Relaxed crystal structures

ZrBr4 (Pca21), relaxed in r2SCAN+rVV10:
{"group": "Pca2_1", "cell": {"a": 6.552, "b": 7.752, "c": 12.601}, "sites": [["Zr", "4a", 0.078, 0.1625, 0], ["Br", "4a", 0.0759, 0.6336, 0.3711], ["Br", "4a", 0.0896, 0.1139, 0.3832], ["Br", "4a", 0.2267, 0.3701, 0.1282], ["Br", "4a", 0.2519, 0.8887, 0.6184]]}

Na2ZrO3 (C2/m), relaxed in r2SCAN+rVV10:
{"group": "C2/m", "cell": {"a": 5.609, "b": 9.691, "c": 5.737, "beta": 109.41}, "sites": [["Zr", "4g", 0, 0.1676, 0], ["Na", "2b", 0, 0.5, 0], ["Na", "2c", 0, 0, 0.5], ["Na", "4h", 0, 0.3423, 0.5], ["O", "4i", 0.204, 0, 0.2148], ["O", "8j", 0.2564, 0.3157, 0.2125]]}

Rb2ZrBr6 (Fm-3m), relaxed in r2SCAN+rVV10:
{"group": "Fm-3m", "cell": {"a": 10.598}, "sites": [["Zr", "4a", 0, 0, 0], ["Rb", "8c", 0.25, 0.25, 0.25], ["Br", "24e", 0.2478, 0, 0]]}

HfZrBr4Cl4 (P2/c), relaxed in r2SCAN+rVV10:
{"group": "P2/c", "cell": {"a": 12.947, "b": 7.605, "c": 6.385, "beta": 108.95}, "sites": [["Zr", "2e", 0, 0.1591, 0.25], ["Hf", "2f", 0.5, 0.1642, 0.25], ["Cl", "4g", 0.1112, 0.1058, 0.9988], ["Cl", "4g", 0.8762, 0.3573, 0.0247], ["Br", "4g", 0.6203, 0.114, 0.9945], ["Br", "4g", 0.3667, 0.37, 0.0103]]}

Rb2ZrO3 (Cmcm), relaxed in r2SCAN+rVV10:
{"group": "Cmcm", "cell": {"a": 10.674, "b": 7.355, "c": 5.866}, "sites": [["Zr", "4c", 0, 0.0883, 0.25], ["Rb", "8g", 0.1628, 0.6437, 0.25], ["O", "8e", 0.1258, 0, 0], ["O", "4c", 0, 0.3478, 0.25]]}

Rb2ZrO2S (Cmcm), relaxed in r2SCAN:
{"group": "Cmcm", "cell": {"a": 10.834, "b": 8.774, "c": 5.877}, "sites": [["Zr", "4c", 0, 0.0667, 0.25], ["Rb", "8g", 0.1736, 0.6595, 0.25], ["O", "8e", 0.1222, 0, 0], ["S", "4c", 0, 0.3436, 0.25]]}

Rb2ZrO2S (Cmcm), relaxed in r2SCAN+rVV10:
{"group": "Cmcm", "cell": {"a": 10.724, "b": 8.647, "c": 5.863}, "sites": [["Zr", "4c", 0, 0.0675, 0.25], ["Rb", "8g", 0.1736, 0.6641, 0.25], ["O", "8e", 0.1236, 0, 0], ["S", "4c", 0, 0.3471, 0.25]]}

K2ZrO2S (Cmcm), relaxed in r2SCAN:
{"group": "Cmcm", "cell": {"a": 10.412, "b": 8.624, "c": 5.814}, "sites": [["Zr", "4c", 0, 0.0685, 0.25], ["K", "8g", 0.1743, 0.6511, 0.25], ["O", "8e", 0.1278, 0, 0], ["S", "4c", 0, 0.3493, 0.25]]}
